Relaxed structures from a DFT study of these cases:
- tricarbonyl(2,3-dimethylbutadiene)ruthenium adsorbed on a full inhibitor layer of (dimethylamino)trimethylsilane (bound by SiMe3(NMe2) → SiC5H14N* + ½ H2; 1.9 per nm²) on bare Ru(0001)
- the reaction Ru(dmbd)(CO)3 → C9H9O3Ru* + H* (by C-H scission; Ru(dmbd)(CO)3 = tricarbonyl(2,3-dimethylbutadiene)ruthenium) at a full inhibitor layer of (dimethylamino)trimethylsilane (bound by SiMe3(NMe2) → SiC5H14N* + ½ H2; 1.9 per nm²) on bare Ru(0001)
- the reaction Ru(dmbd)(CO)3 → Ru(dmbd)(CO)2* + CO* (Ru(dmbd)(CO)3 = tricarbonyl(2,3-dimethylbutadiene)ruthenium) at a full inhibitor layer of (dimethylamino)trimethylsilane (bound by SiMe3(NMe2) → SiC5H14N* + ½ H2; 1.9 per nm²) on bare Ru(0001)
- the reaction Ru(dmbd)(CO)3 → Ru(dmbd)(CO)3* (between the inhibitors; Ru(dmbd)(CO)3 = tricarbonyl(2,3-dimethylbutadiene)ruthenium) at a full inhibitor layer of (dimethylamino)trimethylsilane (bound by SiMe3(NMe2) → SiC5H14N* + ½ H2; 1.9 per nm²) on bare Ru(0001)
- tricarbonyl(2,3-dimethylbutadiene)ruthenium adsorbed on a full inhibitor layer of (dimethylamino)trimethylsilane (bound by SiMe3(NMe2) → SiC5H14N* + ½ H2; 1.9 per nm²), less one molecule per cell, on bare Ru(0001)
- the reaction Ru(dmbd)(CO)3 → Ru(dmbd)(CO)2* + CO* (Ru(dmbd)(CO)3 = tricarbonyl(2,3-dimethylbutadiene)ruthenium) at a full inhibitor layer of (dimethylamino)trimethylsilane (bound by SiMe3(NMe2) → SiC5H14N* + ½ H2; 1.9 per nm²), less one molecule per cell, on bare Ru(0001)

They can include metastable forms and reference structures, such as a clean host or a free molecule. Learned potentials proposed many of the starting structures, and made any amorphous part.

A slab (C19H38N2O3Ru101Si2), relaxed in r2SCAN+rVV10 with the first 50 atoms held:
165
Lattice="13.485 0 0 -6.7425 11.6784 0 0 0 25" pbc="T T F"
Ru 0 1.557 6
Ru 2.697 1.557 6
Ru 5.394 1.557 6
Ru 8.091 1.557 6
Ru 10.788 1.557 6
Ru -1.349 3.893 6
Ru 1.348 3.893 6
Ru 4.045 3.893 6
Ru 6.742 3.893 6
Ru 9.439 3.893 6
Ru -2.697 6.229 6
Ru 0 6.229 6
Ru 2.697 6.229 6
Ru 5.394 6.229 6
Ru 8.091 6.229 6
Ru -4.046 8.564 6
Ru -1.349 8.564 6
Ru 1.348 8.564 6
Ru 4.045 8.564 6
Ru 6.742 8.564 6
Ru -5.394 10.9 6
Ru -2.697 10.9 6
Ru 0 10.9 6
Ru 2.697 10.9 6
Ru 5.394 10.9 6
Ru 1.348 0.779 8.126
Ru 4.045 0.779 8.126
Ru 6.742 0.779 8.126
Ru 9.439 0.779 8.126
Ru 12.136 0.779 8.126
Ru 0 3.114 8.126
Ru 2.697 3.114 8.126
Ru 5.394 3.114 8.126
Ru 8.091 3.114 8.126
Ru 10.788 3.114 8.126
Ru -1.349 5.45 8.126
Ru 1.348 5.45 8.126
Ru 4.045 5.45 8.126
Ru 6.742 5.45 8.126
Ru 9.439 5.45 8.126
Ru -2.697 7.786 8.126
Ru 0 7.786 8.126
Ru 2.697 7.786 8.126
Ru 5.394 7.786 8.126
Ru 8.091 7.786 8.126
Ru -4.046 10.121 8.126
Ru -1.349 10.121 8.126
Ru 1.348 10.121 8.126
Ru 4.045 10.121 8.126
Ru 6.742 10.121 8.126
Ru 8.096 1.548 10.25
Ru 0.009 1.57 10.249
Ru 2.692 1.566 10.24
Ru 5.39 1.566 10.248
Ru 10.774 1.566 10.25
Ru 6.739 3.88 10.239
Ru -2.699 6.234 10.221
Ru 0.003 6.222 10.249
Ru 5.395 6.233 10.24
Ru 8.086 6.215 10.216
Ru -4.035 8.562 10.234
Ru -1.348 8.559 10.227
Ru 5.384 10.895 10.244
Ru -1.344 3.888 10.263
Ru 1.345 3.884 10.253
Ru 4.04 3.895 10.261
Ru 9.443 3.914 10.272
Ru 2.693 6.224 10.266
Ru 1.345 8.575 10.264
Ru 4.048 8.559 10.251
Ru 6.736 8.554 10.252
Ru -5.382 10.908 10.253
Ru -2.697 10.89 10.265
Ru 0.006 10.887 10.252
Ru 2.693 10.899 10.258
Ru 1.301 0.773 12.333
Ru 4.033 0.78 12.296
Ru 6.709 0.785 12.29
Ru 9.455 0.775 12.287
Ru 12.124 0.757 12.292
Ru 2.712 3.105 12.287
Ru 5.35 3.109 12.287
Ru 8.105 3.084 12.326
Ru 10.795 3.112 12.293
Ru 4.001 5.44 12.341
Ru -1.35 5.481 12.282
Ru 1.317 5.466 12.288
Ru -2.669 7.771 12.283
Ru -0.015 7.761 12.283
Ru 2.669 7.783 12.287
Ru -4.024 10.11 12.325
Ru 4.049 10.092 12.282
Ru 6.719 10.145 12.292
Ru -1.34 10.167 12.325
Ru 0.011 3.14 12.413
Ru 6.737 5.422 12.364
Ru 9.435 5.484 12.417
Ru 5.393 7.834 12.405
Ru 8.106 7.826 12.354
Ru 1.383 10.107 12.41
C 5.527 6.367 13.849
C 8.378 4.748 13.942
C 0.048 0.22 14.027
C -1.165 11.471 14.048
H 12.402 0.452 14.16
H 6.322 0.669 14.181
C 8.518 8.332 14.164
O 4.497 5.899 14.411
H 4.651 0.212 14.492
O 8.387 3.609 14.455
H 6.867 10.875 14.463
N 0.018 3.101 14.728
Ru 7.468 6.556 14.666
O -4.469 9.289 14.719
N 1.384 10.162 14.724
H 8.504 0.582 14.835
H 11.437 2.585 14.844
H -1.706 4.324 14.812
H -0.836 7.861 14.799
H 3.204 11.227 14.805
H 3.071 1.998 14.941
H 1.901 4.077 14.943
H 0.491 5.15 14.919
H 1.505 8.05 14.937
H 3.061 8.895 14.949
C -1.362 3.36 15.204
C 2.183 11.317 15.196
Si 0.632 1.474 15.283
C 0.868 4.184 15.278
C 2.019 8.947 15.286
Si -0.352 10.298 15.257
C -1.096 8.616 15.549
H -2.185 8.723 15.515
C 2.447 1.518 15.698
H 2.774 0.476 15.783
H 6.689 4.127 15.912
H 6.765 8.906 16.144
C 6.669 5.178 16.175
H -1.406 3.392 16.301
C 6.7 7.83 16.273
H 2.229 11.343 16.293
H 0.839 4.186 16.378
H 2.008 8.971 16.385
H 5.699 5.554 16.47
H 5.706 7.464 16.501
H -0.815 8.244 16.54
H 2.613 2.006 16.663
H 8.966 3.919 16.743
H 9.992 5.36 16.723
C 7.864 5.753 16.693
H 12.185 0.906 16.794
C 7.868 7.176 16.779
H 6.678 0.507 16.896
C -0.225 1.063 16.907
C -0.379 11.141 16.939
H -3.495 7.513 17.038
C 9.058 4.942 17.102
H -4.488 8.974 17.086
H 0.206 0.133 17.289
H -1.409 11.122 17.308
C -4.455 7.921 17.355
H -0.07 1.829 17.672
H 0.239 10.625 17.679
H 9.122 4.921 18.195
H -4.5 7.845 18.447

A slab (C10H28N2Ru100Si2), relaxed in r2SCAN+rVV10 with the first 50 atoms held:
142
Lattice="13.485 0 0 -6.7425 11.6784 0 0 0 25" pbc="T T F"
Ru 0 1.557 6
Ru 2.697 1.557 6
Ru 5.394 1.557 6
Ru 8.091 1.557 6
Ru 10.788 1.557 6
Ru -1.349 3.893 6
Ru 1.348 3.893 6
Ru 4.045 3.893 6
Ru 6.742 3.893 6
Ru 9.439 3.893 6
Ru -2.697 6.229 6
Ru 0 6.229 6
Ru 2.697 6.229 6
Ru 5.394 6.229 6
Ru 8.091 6.229 6
Ru -4.046 8.564 6
Ru -1.349 8.564 6
Ru 1.348 8.564 6
Ru 4.045 8.564 6
Ru 6.742 8.564 6
Ru -5.394 10.9 6
Ru -2.697 10.9 6
Ru 0 10.9 6
Ru 2.697 10.9 6
Ru 5.394 10.9 6
Ru 1.348 0.779 8.126
Ru 4.045 0.779 8.126
Ru 6.742 0.779 8.126
Ru 9.439 0.779 8.126
Ru 12.136 0.779 8.126
Ru 0 3.114 8.126
Ru 2.697 3.114 8.126
Ru 5.394 3.114 8.126
Ru 8.091 3.114 8.126
Ru 10.788 3.114 8.126
Ru -1.349 5.45 8.126
Ru 1.348 5.45 8.126
Ru 4.045 5.45 8.126
Ru 6.742 5.45 8.126
Ru 9.439 5.45 8.126
Ru -2.697 7.786 8.126
Ru 0 7.786 8.126
Ru 2.697 7.786 8.126
Ru 5.394 7.786 8.126
Ru 8.091 7.786 8.126
Ru -4.046 10.121 8.126
Ru -1.349 10.121 8.126
Ru 1.348 10.121 8.126
Ru 4.045 10.121 8.126
Ru 6.742 10.121 8.126
Ru 2.695 1.565 10.241
Ru 5.395 1.568 10.246
Ru 8.094 1.559 10.247
Ru 6.741 3.893 10.246
Ru -0.002 6.227 10.249
Ru -1.346 8.559 10.224
Ru 4.047 8.566 10.249
Ru -2.697 10.888 10.25
Ru 5.386 10.892 10.245
Ru 0.005 1.569 10.252
Ru 10.777 1.562 10.252
Ru -1.34 3.888 10.26
Ru 1.348 3.887 10.263
Ru 4.045 3.895 10.256
Ru 9.438 3.898 10.261
Ru -2.699 6.226 10.252
Ru 2.696 6.228 10.257
Ru 5.394 6.231 10.251
Ru 8.092 6.23 10.252
Ru -4.05 8.565 10.251
Ru 1.341 8.571 10.261
Ru 6.741 8.558 10.259
Ru -5.385 10.908 10.256
Ru 0.008 10.888 10.25
Ru 2.689 10.895 10.256
Ru 12.126 0.749 12.294
Ru 1.299 0.76 12.336
Ru 4.037 0.768 12.3
Ru 6.718 0.797 12.299
Ru 9.441 0.804 12.295
Ru 2.723 3.121 12.295
Ru 8.098 3.128 12.304
Ru 10.75 3.125 12.297
Ru 5.382 3.153 12.301
Ru 4.046 5.449 12.305
Ru 6.743 5.443 12.305
Ru -1.361 5.48 12.291
Ru 1.355 5.471 12.295
Ru 9.439 5.457 12.305
Ru -2.706 7.788 12.297
Ru -0.019 7.762 12.291
Ru 2.71 7.766 12.294
Ru 5.387 7.777 12.307
Ru 8.098 7.781 12.306
Ru -4.043 10.082 12.302
Ru 4.045 10.092 12.286
Ru 6.76 10.112 12.318
Ru -1.354 10.165 12.331
Ru 0.011 3.146 12.408
Ru 1.379 10.099 12.413
C 0.05 0.229 14.035
C -1.175 11.496 14.035
H 12.397 0.453 14.154
H 6.331 0.678 14.177
H 4.649 0.259 14.478
H 6.867 10.883 14.473
N 0.008 3.111 14.726
N 1.346 10.134 14.726
H 11.429 2.594 14.842
H -1.716 4.331 14.818
H -0.94 7.889 14.808
H 3.195 11.146 14.823
H 8.526 0.539 14.854
H 3.057 2.021 14.937
H 1.886 4.091 14.943
H 0.476 5.161 14.913
H 1.407 8.019 14.938
H 2.983 8.82 14.97
C -1.371 3.367 15.205
C 2.177 11.261 15.212
Si 0.621 1.489 15.291
C 0.853 4.197 15.276
C 1.939 8.9 15.295
Si -0.389 10.312 15.256
C -1.167 8.647 15.564
H -2.256 8.763 15.557
C 2.437 1.549 15.703
H 2.777 0.513 15.807
H -1.41 3.395 16.302
H 2.219 11.276 16.308
H 0.819 4.202 16.375
H 1.916 8.926 16.394
H -0.87 8.268 16.548
H 2.6 2.055 16.659
H 12.176 0.931 16.805
H 6.676 0.529 16.88
C -0.234 1.085 16.915
C -0.397 11.169 16.93
H 0.194 0.155 17.301
H -1.425 11.169 17.305
H -0.076 1.853 17.677
H 0.214 10.647 17.671

A slab (C19H38N2O3Ru101Si2), relaxed in r2SCAN+rVV10 with the first 50 atoms held:
165
Lattice="13.485 0 0 -6.7425 11.6784 0 0 0 25" pbc="T T F"
Ru 0 1.557 6
Ru 2.697 1.557 6
Ru 5.394 1.557 6
Ru 8.091 1.557 6
Ru 10.788 1.557 6
Ru -1.349 3.893 6
Ru 1.348 3.893 6
Ru 4.045 3.893 6
Ru 6.742 3.893 6
Ru 9.439 3.893 6
Ru -2.697 6.229 6
Ru 0 6.229 6
Ru 2.697 6.229 6
Ru 5.394 6.229 6
Ru 8.091 6.229 6
Ru -4.046 8.564 6
Ru -1.349 8.564 6
Ru 1.348 8.564 6
Ru 4.045 8.564 6
Ru 6.742 8.564 6
Ru -5.394 10.9 6
Ru -2.697 10.9 6
Ru 0 10.9 6
Ru 2.697 10.9 6
Ru 5.394 10.9 6
Ru 1.348 0.779 8.126
Ru 4.045 0.779 8.126
Ru 6.742 0.779 8.126
Ru 9.439 0.779 8.126
Ru 12.136 0.779 8.126
Ru 0 3.114 8.126
Ru 2.697 3.114 8.126
Ru 5.394 3.114 8.126
Ru 8.091 3.114 8.126
Ru 10.788 3.114 8.126
Ru -1.349 5.45 8.126
Ru 1.348 5.45 8.126
Ru 4.045 5.45 8.126
Ru 6.742 5.45 8.126
Ru 9.439 5.45 8.126
Ru -2.697 7.786 8.126
Ru 0 7.786 8.126
Ru 2.697 7.786 8.126
Ru 5.394 7.786 8.126
Ru 8.091 7.786 8.126
Ru -4.046 10.121 8.126
Ru -1.349 10.121 8.126
Ru 1.348 10.121 8.126
Ru 4.045 10.121 8.126
Ru 6.742 10.121 8.126
Ru 2.695 1.56 10.233
Ru 1.345 3.886 10.246
Ru 6.749 3.903 10.248
Ru -0.001 6.226 10.247
Ru 5.406 6.227 10.241
Ru 8.092 6.208 10.227
Ru -4.032 8.569 10.227
Ru -1.345 8.559 10.222
Ru 4.044 8.567 10.239
Ru 6.735 8.558 10.244
Ru 0.009 10.881 10.249
Ru 0.009 1.568 10.26
Ru 5.402 1.566 10.253
Ru 8.098 1.559 10.252
Ru 10.783 1.559 10.253
Ru -1.337 3.883 10.252
Ru 4.05 3.902 10.27
Ru 9.436 3.902 10.257
Ru -2.702 6.226 10.252
Ru 2.69 6.227 10.261
Ru 1.34 8.574 10.259
Ru -5.385 10.912 10.262
Ru -2.699 10.891 10.254
Ru 2.69 10.898 10.251
Ru 5.388 10.897 10.25
Ru 1.289 0.789 12.347
Ru 4.038 0.773 12.286
Ru 6.724 0.753 12.281
Ru 9.449 0.8 12.295
Ru 12.139 0.759 12.312
Ru 2.699 3.082 12.28
Ru 5.326 3.077 12.333
Ru 10.752 3.123 12.293
Ru 3.969 5.43 12.332
Ru -1.369 5.474 12.281
Ru 1.325 5.473 12.284
Ru 9.478 5.451 12.308
Ru -2.67 7.762 12.278
Ru -0.016 7.764 12.282
Ru 2.674 7.792 12.276
Ru 8.111 7.781 12.31
Ru -4.028 10.102 12.329
Ru 4.047 10.102 12.28
Ru 6.713 10.089 12.305
Ru -1.332 10.165 12.316
Ru 8.145 3.088 12.374
Ru 0.017 3.162 12.402
Ru 5.356 7.822 12.389
Ru 1.382 10.105 12.408
Ru 6.771 5.461 12.55
C 6.797 3.806 13.75
C 5.331 6.298 13.794
C -1.16 11.459 14.05
C 0.087 0.41 14.126
C 8.431 8.706 14.099
H 6.324 0.649 14.196
H 12.439 0.615 14.224
H 4.65 0.196 14.484
O 4.399 5.782 14.457
O -4.282 9.576 14.513
Ru 7.02 7.455 14.63
H 6.934 11.078 14.558
N 0.089 3.305 14.695
H 0.601 5.355 14.746
N 1.379 10.13 14.716
H 1.997 4.256 14.84
H -1.62 4.547 14.767
H -0.782 7.826 14.774
H 3.207 11.182 14.815
H 8.514 0.543 14.874
H 3.147 2.172 14.852
H 11.51 2.819 14.898
O 6.477 3.441 14.852
H 1.463 8.014 14.916
H 3.032 8.827 14.872
C -1.272 3.602 15.199
C 0.965 4.404 15.163
C 2.006 8.899 15.249
C 2.188 11.267 15.212
Si 0.701 1.704 15.319
Si -0.357 10.27 15.252
H -2.179 8.665 15.412
C -1.093 8.578 15.507
C 2.534 1.746 15.651
H 2.851 0.705 15.781
H 8.17 5.232 15.943
H 4.906 8.832 15.989
C 7.404 5.974 16.141
C 5.565 7.988 16.161
H -1.279 3.694 16.292
H 0.941 4.485 16.26
H 2.038 8.916 16.349
H 2.236 11.267 16.309
H 6.433 5.551 16.376
H 5.059 7.06 16.402
H -3.576 6.786 16.478
H -0.862 8.209 16.512
H 2.748 2.283 16.579
C 7.827 7.232 16.647
C 6.861 8.29 16.652
H -5.322 10.029 16.656
H 6.429 10.37 16.729
H 6.653 0.464 16.904
H -3.901 8.48 16.871
C -0.39 11.093 16.94
H 12.355 1.236 17.001
C -0.066 1.482 17.024
C -4.231 7.456 17.038
C 7.21 9.687 17.06
H -1.42 11.06 17.309
H 0.454 0.679 17.548
H 0.058 2.386 17.628
H 0.232 10.576 17.676
H -4.105 7.232 18.103
H 7.262 9.752 18.153
